Relaxed crystal structures

PdP2 (C2/c), relaxed in r2SCAN+rVV10:
{"group": "C2/c", "cell": {"a": 6.835, "b": 5.86, "c": 5.879, "beta": 121.8}, "sites": [["Pd", "4c", 0.25, 0.25, 0], ["P", "8f", 0.1878, 0.1237, 0.3348]]}

Pd2GeP2Se (P-1), relaxed in r2SCAN+rVV10:
{"group": "P-1", "cell": {"a": 6.449, "b": 6.057, "c": 6.091, "alpha": 90.27, "beta": 112.47, "gamma": 89.19}, "sites": [["Pd", "2i", 0.2413, 0.2335, 0.2282], ["Pd", "2i", 0.2498, 0.7617, 0.7354], ["P", "2i", 0.1824, 0.1076, 0.8524], ["P", "2i", 0.1819, 0.8773, 0.3452], ["Ge", "2i", 0.2797, 0.6139, 0.1177], ["Se", "2i", 0.3032, 0.3725, 0.6352]]}

PdPt2P6 (P21/c), relaxed in r2SCAN+rVV10:
{"group": "P2_1/c", "cell": {"a": 8.083, "b": 5.717, "c": 12.784, "beta": 108.43}, "sites": [["Pd", "2a", 0, 0, 0], ["Pd", "2b", 0.5, 0, 0], ["Pt", "4e", 0.6668, -0.0007, 0.3334], ["Pt", "4e", 0.1667, -0.0002, 0.3332], ["P", "4e", 0.1301, 0.39, 0.2602], ["P", "4e", 0.7964, 0.3893, 0.5933], ["P", "4e", 0.4635, 0.3908, 0.9265], ["P", "4e", 0.4435, 0.1095, 0.1669], ["P", "4e", 0.1102, 0.1095, 0.4998], ["P", "4e", 0.7765, 0.111, 0.8333]]}

PdPt2P6 (Pnnm), relaxed in r2SCAN+rVV10:
{"group": "Pnnm", "cell": {"a": 4.534, "b": 5.731, "c": 11.069}, "sites": [["Pd", "2a", 0, 0, 0], ["Pt", "4e", 0, 0, 0.3332], ["P", "4g", 0.1934, 0.3863, 0], ["P", "8h", 0.1924, 0.3858, 0.3334]]}

PdPt2P6 (Pbca), relaxed in r2SCAN+rVV10:
{"group": "Pbca", "cell": {"a": 17.153, "b": 5.716, "c": 5.716}, "sites": [["Pd", "4a", 0, 0, 0], ["Pt", "8c", 0.3333, -0.0002, -0.0005], ["P", "8c", 0.1301, 0.3899, 0.3889], ["P", "8c", 0.4631, 0.3902, 0.3908], ["P", "8c", 0.7968, 0.3898, 0.3904]]}
